Relaxed structures: Pm-3m Ti3AlC(100) on P63/mmc Os(10-10)

2 cells of Ti3AlC(100) on 3 of Os(10-10), with [010] along [0001]; the film is strained by +3.6% and −1.7% in the plane and −0.4% along its normal. The learned potential PET-MAD placed the film on the substrate, for up to three pairs of terminations. DFT then relaxed up to 6 Å on each side of the interface, with the rest of the substrate held and the rest of the film rigid, and the same atoms of each slab alone.

The interface (6 Al, 6 C, 30 Os and 18 Ti atoms), relaxed in r2SCAN+rVV10:
60
Lattice="0 4.3148 0 -8.1854 0 0 0 0 35.84" pbc="T T F"
Os -8.181 3.238 6.756
Os -5.453 3.238 6.756
Os -2.724 3.238 6.756
Os -6.818 1.079 7.418
Os -4.09 1.079 7.418
Os -1.361 1.079 7.418
Os -6.82 3.235 8.978
Os -4.091 3.235 8.978
Os -1.363 3.235 8.978
Os -5.456 1.079 9.764
Os -2.728 1.079 9.764
Os 0.001 1.079 9.764
Os -5.457 3.236 11.366
Os -2.728 3.236 11.366
Os 0 3.236 11.366
Os -6.832 1.078 12.142
Os -4.081 1.078 12.142
Os -1.364 1.078 12.165
Os -6.847 3.236 13.705
Os -4.066 3.236 13.705
Os -1.364 3.236 13.791
Os -5.457 1.078 14.426
Os -8.181 1.078 14.553
Os -2.733 1.078 14.553
Os -5.457 3.236 15.978
Os -8.18 3.236 16.135
Os -2.735 3.236 16.136
Os -6.739 1.078 16.838
Os -4.176 1.078 16.838
Os -1.364 1.078 16.949
Ti -5.456 3.235 18.523
C -5.457 1.077 18.641
Ti -1.364 3.235 18.76
C -1.364 1.077 18.952
Ti -7.536 1.077 19.089
Ti -3.377 1.077 19.088
Ti -5.456 1.077 20.866
Ti -1.366 1.077 20.975
Al -7.478 3.235 20.951
Al -3.435 3.234 20.951
Ti -7.498 1.077 22.976
C -5.457 1.077 22.98
Ti -3.416 1.077 22.977
C -1.364 1.077 23.029
Ti -5.457 3.234 23.044
Ti -1.365 3.234 23.04
Ti -5.456 1.075 25.088
Ti -1.363 1.075 25.088
Al -7.505 3.237 25.081
Al -3.412 3.237 25.081
Ti -5.455 3.234 27.125
Ti -1.362 3.234 27.125
Ti -7.507 1.073 27.156
C -5.461 1.077 27.157
Ti -3.415 1.073 27.156
C -1.368 1.077 27.157
Al -7.503 3.235 29.065
Al -3.411 3.235 29.065
Ti -5.458 1.075 29.156
Ti -1.365 1.075 29.156

The strained slab of Pm-3m Ti3AlC(100) alone (6 Al, 6 C and 18 Ti atoms), relaxed in r2SCAN+rVV10:
30
Lattice="0 4.3148 0 -8.1854 0 0 0 0 24" pbc="T T F"
C -5.456 1.078 6.744
C -1.364 1.078 6.744
Ti -7.503 1.078 7.047
Ti -3.41 1.078 7.047
Ti -5.456 3.235 7.026
Ti -1.364 3.235 7.026
Ti -5.456 1.078 8.961
Ti -1.363 1.078 8.961
Al -7.503 3.235 8.953
Al -3.41 3.235 8.953
Ti -7.503 1.077 11.031
C -5.457 1.079 11.032
Ti -3.41 1.077 11.031
C -1.364 1.079 11.032
Ti -5.456 3.236 11.052
Ti -1.363 3.236 11.052
Ti -5.455 1.076 13.117
Ti -1.362 1.076 13.117
Al -7.504 3.238 13.11
Al -3.411 3.238 13.11
Ti -7.506 1.074 15.185
C -5.46 1.078 15.186
Ti -3.414 1.074 15.185
C -1.367 1.078 15.186
Ti -5.454 3.235 15.154
Ti -1.361 3.235 15.154
Al -7.502 3.236 17.094
Al -3.41 3.236 17.094
Ti -5.457 1.076 17.186
Ti -1.364 1.076 17.186

The interface (6 Al, 6 C, 30 Os and 18 Ti atoms), relaxed in r2SCAN+rVV10:
60
Lattice="0 4.3148 0 -8.1854 0 0 0 0 35.84" pbc="T T F"
Os -8.181 3.238 6.728
Os -5.453 3.238 6.728
Os -2.724 3.238 6.728
Os -6.818 1.079 7.39
Os -4.09 1.079 7.39
Os -1.361 1.079 7.39
Os -6.82 3.235 8.95
Os -4.091 3.235 8.95
Os -1.363 3.235 8.95
Os -5.456 1.079 9.735
Os -2.728 1.079 9.735
Os 0.001 1.079 9.735
Os -5.457 3.236 11.338
Os -2.728 3.236 11.338
Os 0 3.236 11.338
Os -6.822 1.079 12.13
Os -4.104 1.078 12.108
Os -1.353 1.078 12.116
Os -4.118 3.235 13.668
Os -1.347 3.236 13.678
Os -6.825 3.236 13.751
Os -2.732 1.077 14.405
Os -8.179 1.08 14.546
Os -5.472 1.079 14.531
Os -2.746 3.23 15.95
Os -5.463 3.238 16.072
Os -0.017 3.237 16.088
Os -4.026 1.068 16.751
Os -1.447 1.073 16.768
Os -6.816 1.089 16.953
Ti -2.428 3.27 18.5
Ti -6.89 3.277 18.6
Al -4.939 1.14 18.958
Al -0.507 1.127 18.996
C -2.7 3.288 20.68
Ti -2.714 1.128 20.782
C -6.792 3.291 20.762
Ti -4.746 3.288 20.796
Ti -0.643 3.281 20.835
Ti -6.775 1.132 20.886
Ti -2.725 3.287 22.82
Al -4.732 1.131 22.865
Al -0.669 1.13 22.863
Ti -6.772 3.286 22.85
Ti -6.792 1.132 24.907
Ti -2.699 1.132 24.907
C -6.797 3.291 24.918
Ti -4.751 3.285 24.906
C -2.704 3.291 24.918
Ti -0.658 3.285 24.906
Al -4.748 1.133 26.991
Al -0.655 1.133 26.991
Ti -6.795 3.289 26.963
Ti -2.703 3.289 26.963
Ti -6.794 1.129 28.887
Ti -2.701 1.129 28.887
Ti -4.747 3.289 28.866
Ti -0.655 3.289 28.866
C -6.794 3.288 29.161
C -2.701 3.288 29.161

The strained slab of Pm-3m Ti3AlC(100) alone (6 Al, 6 C and 18 Ti atoms), relaxed in r2SCAN+rVV10:
30
Lattice="0 4.3148 0 -8.1854 0 0 0 0 24" pbc="T T F"
Ti -6.809 3.284 6.754
Ti -2.716 3.284 6.754
Al -4.762 1.127 6.87
Al -0.67 1.127 6.87
Ti -6.809 1.127 8.808
Ti -2.716 1.127 8.808
C -6.809 3.285 8.786
Ti -4.763 3.284 8.771
C -2.716 3.285 8.786
Ti -0.67 3.284 8.771
Al -4.762 1.127 10.874
Al -0.67 1.127 10.874
Ti -6.808 3.284 10.855
Ti -2.716 3.284 10.855
Ti -6.806 1.129 12.933
Ti -2.713 1.129 12.933
C -6.811 3.287 12.943
Ti -4.765 3.282 12.932
C -2.719 3.287 12.943
Ti -0.672 3.282 12.932
Al -4.762 1.13 15.017
Al -0.669 1.13 15.017
Ti -6.809 3.285 14.989
Ti -2.717 3.285 14.989
Ti -6.808 1.126 16.913
Ti -2.716 1.126 16.913
Ti -4.762 3.285 16.892
Ti -0.669 3.285 16.892
C -6.808 3.284 17.187
C -2.715 3.284 17.187
